Relaxed structures: P63/mmc Ti2AlC(0001) on Pnma NiSi(001)

10 cells of Ti2AlC(0001) on 5 of NiSi(001), with [14-50] along [120]; the film is strained by +3.9% and +1.4% in the plane and −1.2% along its normal. The learned potential PET-MAD placed the film on the substrate, for up to three pairs of terminations. DFT then relaxed up to 6 Å on each side of the interface, with the rest of the substrate held and the rest of the film rigid, and the same atoms of each slab alone.

The interface (20 Al, 20 C, 50 Ni, 50 Si and 40 Ti atoms), relaxed in r2SCAN+rVV10:
180
Lattice="-6.657 5.109 0 -3.3285 -10.218 0 0 0 40.32" pbc="T T F"
Si -4.159 -9.282 7.396
Si -7.488 -4.173 7.396
Si -4.159 -4.173 7.396
Si -7.488 0.936 7.396
Si -4.159 0.936 7.396
Ni -5.825 -7.796 7.813
Ni -9.154 -2.687 7.813
Ni -5.825 -2.687 7.813
Ni -2.497 -2.687 7.813
Ni -5.825 2.421 7.813
Ni -9.153 -5.196 8.475
Ni -5.824 -5.196 8.475
Ni -2.496 -5.196 8.475
Ni -5.824 -0.087 8.475
Ni -2.496 -0.087 8.475
Si -7.489 -6.755 8.95
Si -4.161 -6.755 8.95
Si -7.489 -1.646 8.95
Si -4.161 -1.646 8.95
Si -0.832 -1.646 8.95
Si -9.153 -3.497 9.967
Si -5.825 -3.497 9.967
Si -2.496 -3.497 9.967
Si -5.825 1.612 9.967
Si -2.496 1.612 9.967
Ni -7.49 -5.085 10.523
Ni -4.161 -5.085 10.523
Ni -7.49 0.024 10.523
Ni -4.161 0.024 10.523
Ni -0.833 0.024 10.523
Ni -4.161 -7.619 11.183
Ni -7.489 -2.51 11.183
Ni -4.161 -2.51 11.183
Ni -0.832 -2.51 11.183
Ni -4.161 2.599 11.183
Si -5.824 -6.025 11.78
Si -2.496 -6.025 11.78
Si -5.824 -0.916 11.78
Si -2.496 -0.916 11.78
Si -5.824 4.193 11.78
Si -4.161 -9.304 12.694
Si -7.489 -4.195 12.694
Si -4.161 -4.195 12.694
Si -7.489 0.914 12.694
Si -4.161 0.914 12.694
Ni -5.825 -7.705 13.283
Ni -9.153 -2.595 13.283
Ni -5.825 -2.595 13.283
Ni -2.496 -2.595 13.283
Ni -5.825 2.513 13.283
Ni -9.153 -5.15 13.966
Ni -5.825 -5.15 13.966
Ni -2.496 -5.15 13.966
Ni -5.825 -0.041 13.966
Ni -2.496 -0.041 13.966
Si -7.489 -6.749 14.554
Si -4.161 -6.749 14.554
Si -7.489 -1.64 14.554
Si -4.161 -1.64 14.554
Si -0.832 -1.64 14.554
Si -9.205 -3.485 15.482
Si -5.813 -3.471 15.49
Si -2.435 -3.489 15.484
Si -5.777 1.62 15.469
Si -2.531 1.657 15.471
Ni -7.502 -5.069 16.031
Ni -4.158 -5.064 16.086
Ni -7.422 0.034 16.075
Ni -4.086 0.022 16.078
Ni -0.917 0.03 16.094
Ni -4.22 -7.62 16.732
Ni -4.081 -2.565 16.731
Ni -7.531 -2.492 16.664
Ni -7.409 2.547 16.759
Ni -4.189 2.605 16.795
Si -2.469 -6.01 17.308
Si -5.735 -0.957 17.294
Si -5.848 -6.002 17.353
Si -2.476 -1.034 17.422
Si -5.871 4.241 17.357
Si -7.552 -4.116 18.154
Si -4.34 -9.331 18.327
Si -4.038 -4.25 18.339
Si -7.214 0.759 18.36
Si -4.276 1.104 18.453
Ni -5.836 -2.743 18.575
Ni -2.738 -7.672 18.793
Ni -5.73 -7.645 18.94
Ni -2.076 -2.724 18.99
Ni -6.049 2.606 19.005
Ni -9.089 -4.911 19.44
Ni -2.263 -5.225 19.511
Ni -5.971 -5.056 19.508
Ni -5.524 -0.363 19.613
Ni -2.89 -0.209 19.578
Si -4.109 -2.241 19.768
Si -7.467 -1.825 19.782
Si -7.536 -6.654 19.869
Si -4.15 -6.301 19.931
Si -0.856 -0.986 19.932
Ti -2.665 -7.383 21.717
Ti -3.45 -4.33 21.726
Ti -6.34 -3.3 21.703
Ti -4.693 1.699 21.738
Ti -5.753 -6.431 21.834
Ti -8.728 -5.45 21.838
Ti -7.049 -0.265 21.814
Ti -1.688 0.739 21.8
Ti -1.116 -2.388 21.881
Ti -4.068 -1.22 21.941
C -4.467 -7.767 22.915
C -2.176 -5.716 22.923
C -5.176 -4.7 22.919
C -8.127 -3.692 22.857
C -6.476 1.417 22.914
C -7.5 -6.783 22.997
C -2.87 -2.655 22.964
C -5.852 -1.636 22.955
C -0.516 -0.646 22.982
C -3.459 0.446 22.962
Ti -3.253 -9.126 24.022
Ti -3.926 -6.066 24.033
Ti -6.934 -5.031 24.04
Ti -7.611 -1.993 24.046
Ti -1.632 -4.035 24.056
Ti -4.631 -3.016 24.068
Ti -2.27 -0.949 24.099
Ti -5.288 0.085 24.085
Ti -2.926 2.112 24.067
Ti -5.931 3.101 24.066
Al -2.726 -7.416 26.316
Al -5.722 -6.394 26.316
Al -8.718 -5.372 26.316
Al -3.392 -4.35 26.316
Al -6.388 -3.328 26.316
Al -1.062 -2.307 26.316
Al -4.058 -1.285 26.316
Al -7.053 -0.263 26.316
Al -1.728 0.759 26.316
Al -4.723 1.781 26.316
Ti -3.281 -9.125 28.534
Ti -3.946 -6.06 28.534
Ti -6.942 -5.038 28.534
Ti -1.616 -4.016 28.534
Ti -4.612 -2.995 28.534
Ti -7.608 -1.973 28.534
Ti -2.282 -0.951 28.534
Ti -5.278 0.071 28.534
Ti -2.948 2.114 28.534
Ti -5.944 3.136 28.534
C -4.502 -7.762 29.664
C -7.497 -6.741 29.664
C -2.172 -5.719 29.664
C -5.167 -4.697 29.664
C -8.163 -3.675 29.664
C -2.837 -2.653 29.664
C -5.833 -1.632 29.664
C -0.507 -0.61 29.664
C -3.503 0.412 29.664
C -6.499 1.434 29.664
Ti -2.726 -7.424 30.803
Ti -5.722 -6.402 30.803
Ti -8.718 -5.38 30.803
Ti -3.392 -4.358 30.803
Ti -6.388 -3.336 30.803
Ti -1.062 -2.315 30.803
Ti -4.058 -1.293 30.803
Ti -7.053 -0.271 30.803
Ti -1.728 0.751 30.803
Ti -4.724 1.773 30.803
Al -3.286 -9.141 33.005
Al -3.952 -6.075 33.005
Al -6.948 -5.053 33.005
Al -1.622 -4.032 33.005
Al -4.618 -3.01 33.005
Al -7.613 -1.988 33.005
Al -2.288 -0.966 33.005
Al -5.283 0.056 33.005
Al -2.953 2.099 33.005
Al -5.949 3.121 33.005

The strained slab of P63/mmc Ti2AlC(0001) alone (20 Al, 20 C and 40 Ti atoms), relaxed in r2SCAN+rVV10:
80
Lattice="-6.657 5.109 0 -3.3285 -10.218 0 0 0 25.6" pbc="T T F"
Ti -2.684 -7.432 7.205
Ti -5.679 -6.41 7.205
Ti -8.675 -5.388 7.205
Ti -3.35 -4.366 7.205
Ti -6.345 -3.345 7.205
Ti -1.02 -2.323 7.205
Ti -4.015 -1.301 7.205
Ti -7.011 -0.279 7.205
Ti -1.685 0.743 7.205
Ti -4.681 1.764 7.205
C -4.458 -7.769 8.276
C -7.454 -6.747 8.276
C -2.128 -5.725 8.276
C -5.124 -4.703 8.276
C -8.119 -3.682 8.276
C -2.794 -2.66 8.276
C -5.789 -1.638 8.276
C -0.464 -0.616 8.276
C -3.459 0.406 8.276
C -6.455 1.427 8.276
Ti -3.238 -9.131 9.44
Ti -3.904 -6.065 9.44
Ti -6.9 -5.043 9.44
Ti -1.574 -4.022 9.44
Ti -4.57 -3 9.44
Ti -7.565 -1.978 9.44
Ti -2.24 -0.956 9.44
Ti -5.235 0.066 9.44
Ti -2.905 2.109 9.44
Ti -5.901 3.131 9.44
Al -2.686 -7.419 11.68
Al -5.681 -6.397 11.68
Al -8.677 -5.375 11.68
Al -3.351 -4.353 11.68
Al -6.347 -3.331 11.68
Al -1.021 -2.31 11.68
Al -4.017 -1.288 11.68
Al -7.013 -0.266 11.68
Al -1.687 0.756 11.68
Al -4.683 1.778 11.68
Ti -3.24 -9.128 13.898
Ti -3.906 -6.063 13.898
Ti -6.901 -5.041 13.898
Ti -1.576 -4.019 13.898
Ti -4.571 -2.998 13.898
Ti -7.567 -1.976 13.898
Ti -2.241 -0.954 13.898
Ti -5.237 0.068 13.898
Ti -2.907 2.111 13.898
Ti -5.903 3.133 13.898
C -4.461 -7.765 15.028
C -7.457 -6.744 15.028
C -2.131 -5.722 15.028
C -5.127 -4.7 15.028
C -8.122 -3.678 15.028
C -2.797 -2.656 15.028
C -5.792 -1.635 15.028
C -0.467 -0.613 15.028
C -3.462 0.409 15.028
C -6.458 1.431 15.028
Ti -2.686 -7.427 16.167
Ti -5.681 -6.405 16.167
Ti -8.677 -5.383 16.167
Ti -3.351 -4.361 16.167
Ti -6.347 -3.339 16.167
Ti -1.021 -2.318 16.167
Ti -4.017 -1.296 16.167
Ti -7.013 -0.274 16.167
Ti -1.687 0.748 16.167
Ti -4.683 1.77 16.167
Al -3.246 -9.144 18.369
Al -3.911 -6.078 18.369
Al -6.907 -5.056 18.369
Al -1.581 -4.035 18.369
Al -4.577 -3.013 18.369
Al -7.573 -1.991 18.369
Al -2.247 -0.969 18.369
Al -5.243 0.053 18.369
Al -2.913 2.096 18.369
Al -5.908 3.118 18.369

The interface (20 Al, 20 C, 50 Ni, 50 Si and 40 Ti atoms), relaxed in r2SCAN+rVV10:
180
Lattice="-6.657 5.109 0 -3.3285 -10.218 0 0 0 38.4" pbc="T T F"
Si -4.159 -9.282 6.565
Si -7.488 -4.173 6.565
Si -4.159 -4.173 6.565
Si -7.488 0.936 6.565
Si -4.159 0.936 6.565
Ni -5.825 -7.796 6.982
Ni -9.154 -2.687 6.982
Ni -5.825 -2.687 6.982
Ni -2.497 -2.687 6.982
Ni -5.825 2.421 6.982
Ni -9.153 -5.196 7.644
Ni -5.824 -5.196 7.644
Ni -2.496 -5.196 7.644
Ni -5.824 -0.087 7.644
Ni -2.496 -0.087 7.644
Si -7.489 -6.755 8.12
Si -4.161 -6.755 8.12
Si -7.489 -1.646 8.12
Si -4.161 -1.646 8.12
Si -0.832 -1.646 8.12
Si -9.153 -3.497 9.137
Si -5.825 -3.497 9.137
Si -2.496 -3.497 9.137
Si -5.825 1.612 9.137
Si -2.496 1.612 9.137
Ni -7.49 -5.085 9.692
Ni -4.161 -5.085 9.692
Ni -7.49 0.024 9.692
Ni -4.161 0.024 9.692
Ni -0.833 0.024 9.692
Ni -4.161 -7.619 10.353
Ni -7.489 -2.51 10.353
Ni -4.161 -2.51 10.353
Ni -0.832 -2.51 10.353
Ni -4.161 2.599 10.353
Si -5.824 -6.025 10.949
Si -2.496 -6.025 10.949
Si -5.824 -0.916 10.949
Si -2.496 -0.916 10.949
Si -5.824 4.193 10.949
Si -4.161 -9.304 11.864
Si -7.489 -4.195 11.864
Si -4.161 -4.195 11.864
Si -7.489 0.914 11.864
Si -4.161 0.914 11.864
Ni -5.825 -7.705 12.453
Ni -9.153 -2.595 12.453
Ni -5.825 -2.595 12.453
Ni -2.496 -2.595 12.453
Ni -5.825 2.513 12.453
Ni -9.153 -5.15 13.135
Ni -5.825 -5.15 13.135
Ni -2.496 -5.15 13.135
Ni -5.825 -0.041 13.135
Ni -2.496 -0.041 13.135
Si -7.489 -6.749 13.724
Si -4.161 -6.749 13.724
Si -7.489 -1.64 13.724
Si -4.161 -1.64 13.724
Si -0.832 -1.64 13.724
Si -9.167 -3.456 14.647
Si -2.499 -3.478 14.649
Si -2.481 1.623 14.63
Si -5.851 -3.485 14.652
Si -5.798 1.633 14.652
Ni -7.537 -5.067 15.233
Ni -4.156 -5.073 15.229
Ni -0.796 0.035 15.223
Ni -7.454 0.042 15.282
Ni -4.156 0.018 15.262
Ni -4.182 -7.6 15.903
Ni -7.518 -2.521 15.923
Ni -4.197 -2.519 15.904
Ni -7.473 2.561 15.899
Ni -4.109 2.56 15.899
Si -5.865 -6.023 16.488
Si -2.492 -6.028 16.533
Si -2.45 -0.964 16.471
Si -5.808 4.086 16.517
Si -5.814 -0.91 16.586
Si -4.24 -9.167 17.446
Si -4.207 -4.192 17.383
Si -7.624 -4.297 17.462
Si -3.988 0.808 17.453
Si -7.399 0.878 17.504
Ni -2.49 -2.744 17.846
Ni -6.081 -2.656 18.019
Ni -6.01 -7.687 18.074
Ni -9.025 -2.553 18.113
Ni -5.201 2.591 18.241
Ni -9.408 -5.184 18.624
Ni -5.794 -5.101 18.611
Ni -2.238 -0.246 18.722
Si -7.279 3.111 18.677
Ni -2.589 -5.114 18.787
Si -4.189 -1.708 18.818
Ni -5.654 0.119 18.843
Si -4.258 -6.742 18.943
Si -7.379 -1.258 19.163
Si -7.56 -6.014 19.645
Al -6.297 -3.074 20.537
Al -5.273 -8.582 20.596
Al -7.419 0.928 20.57
Al -3.464 -3.335 20.668
Al -4.926 2.031 20.657
Al -2.634 -6.532 20.846
Al -9.074 -4.227 20.789
Al -3.773 -0.363 20.81
Al -5.367 -5.506 20.914
Al -1.12 -1.058 20.871
Ti -7.515 -5.812 22.823
Ti -2.22 -4.763 22.949
Ti -8.14 -2.753 22.926
Ti -5.852 -0.677 22.874
Ti -6.565 2.377 22.93
Ti -4.48 -6.878 22.973
Ti -5.161 -3.76 22.963
Ti -2.853 -1.723 23.006
Ti -0.539 0.349 23.028
Ti -3.497 1.329 22.959
C -6.298 -7.167 24.041
C -6.949 -4.127 24.042
C -7.613 -1.027 24.04
C -5.309 1.003 24.037
C -5.951 4.071 24.043
C -3.262 -8.191 24.111
C -3.964 -5.14 24.094
C -1.64 -3.088 24.095
C -4.647 -2.038 24.064
C -2.311 -0.015 24.133
Ti -5.076 -8.52 25.221
Ti -2.72 -6.486 25.199
Ti -5.752 -5.478 25.176
Ti -8.704 -4.464 25.186
Ti -3.42 -3.423 25.212
Ti -6.407 -2.395 25.176
Ti -1.071 -1.388 25.218
Ti -4.102 -0.354 25.201
Ti -7.067 0.657 25.179
Ti -4.747 2.713 25.16
Al -4.523 -6.816 27.454
Al -7.519 -5.795 27.454
Al -2.193 -4.773 27.454
Al -5.189 -3.751 27.454
Al -8.185 -2.729 27.454
Al -2.859 -1.708 27.454
Al -5.855 -0.686 27.454
Al -0.529 0.336 27.454
Al -3.525 1.358 27.454
Al -6.521 2.38 27.454
Ti -5.076 -8.53 29.678
Ti -2.746 -6.486 29.678
Ti -5.742 -5.465 29.678
Ti -8.737 -4.443 29.678
Ti -3.412 -3.421 29.678
Ti -6.407 -2.399 29.678
Ti -1.082 -1.377 29.678
Ti -4.077 -0.356 29.678
Ti -7.073 0.666 29.678
Ti -4.743 2.71 29.678
C -3.301 -8.19 30.818
C -6.296 -7.168 30.818
C -3.966 -5.125 30.818
C -6.962 -4.103 30.818
C -1.636 -3.081 30.818
C -4.632 -2.059 30.818
C -7.628 -1.037 30.818
C -2.302 -0.016 30.818
C -5.298 1.006 30.818
C -5.963 4.072 30.818
Ti -4.52 -6.83 31.905
Ti -7.516 -5.808 31.905
Ti -2.19 -4.787 31.905
Ti -5.186 -3.765 31.905
Ti -8.182 -2.743 31.905
Ti -2.856 -1.721 31.905
Ti -5.852 -0.699 31.905
Ti -0.526 0.322 31.905
Ti -3.522 1.344 31.905
Ti -6.517 2.366 31.905

The strained slab of P63/mmc Ti2AlC(0001) alone (20 Al, 20 C and 40 Ti atoms), relaxed in r2SCAN+rVV10:
80
Lattice="-6.657 5.109 0 -3.3285 -10.218 0 0 0 25.6" pbc="T T F"
Al -5.074 -8.568 7.206
Al -2.744 -6.524 7.206
Al -5.74 -5.503 7.206
Al -8.735 -4.48 7.206
Al -3.41 -3.459 7.206
Al -6.404 -2.438 7.206
Al -1.08 -1.415 7.206
Al -4.075 -0.394 7.206
Al -7.071 0.629 7.206
Al -4.741 2.672 7.206
Ti -4.516 -6.852 9.393
Ti -7.512 -5.83 9.393
Ti -2.186 -4.808 9.393
Ti -5.182 -3.787 9.393
Ti -8.177 -2.764 9.393
Ti -2.852 -1.743 9.393
Ti -5.847 -0.721 9.393
Ti -0.522 0.301 9.393
Ti -3.517 1.323 9.393
Ti -6.513 2.345 9.393
C -3.297 -8.216 10.539
C -6.293 -7.194 10.539
C -3.963 -5.15 10.539
C -6.958 -4.128 10.539
C -1.633 -3.107 10.539
C -4.628 -2.085 10.539
C -7.624 -1.063 10.539
C -2.298 -0.041 10.539
C -5.294 0.981 10.539
C -5.96 4.046 10.539
Ti -5.074 -8.556 11.653
Ti -2.744 -6.513 11.653
Ti -5.739 -5.491 11.653
Ti -8.735 -4.469 11.653
Ti -3.409 -3.447 11.653
Ti -6.405 -2.426 11.653
Ti -1.079 -1.404 11.653
Ti -4.075 -0.382 11.653
Ti -7.071 0.64 11.653
Ti -4.741 2.683 11.653
Al -4.523 -6.84 13.92
Al -7.519 -5.818 13.92
Al -2.193 -4.796 13.92
Al -5.189 -3.775 13.92
Al -8.184 -2.753 13.92
Al -2.859 -1.731 13.92
Al -5.854 -0.709 13.92
Al -0.529 0.312 13.92
Al -3.524 1.334 13.92
Al -6.52 2.356 13.92
Ti -5.075 -8.554 16.144
Ti -2.745 -6.51 16.144
Ti -5.741 -5.488 16.144
Ti -8.737 -4.466 16.144
Ti -3.411 -3.445 16.144
Ti -6.407 -2.423 16.144
Ti -1.081 -1.401 16.144
Ti -4.077 -0.379 16.144
Ti -7.073 0.643 16.144
Ti -4.742 2.686 16.144
C -3.3 -8.213 17.284
C -6.296 -7.192 17.284
C -3.966 -5.148 17.284
C -6.962 -4.126 17.284
C -1.636 -3.105 17.284
C -4.632 -2.083 17.284
C -7.627 -1.061 17.284
C -2.302 -0.039 17.284
C -5.297 0.983 17.284
C -5.963 4.048 17.284
Ti -4.52 -6.854 18.371
Ti -7.516 -5.832 18.371
Ti -2.19 -4.81 18.371
Ti -5.186 -3.788 18.371
Ti -8.181 -2.767 18.371
Ti -2.856 -1.745 18.371
Ti -5.851 -0.723 18.371
Ti -0.526 0.299 18.371
Ti -3.521 1.32 18.371
Ti -6.517 2.342 18.371
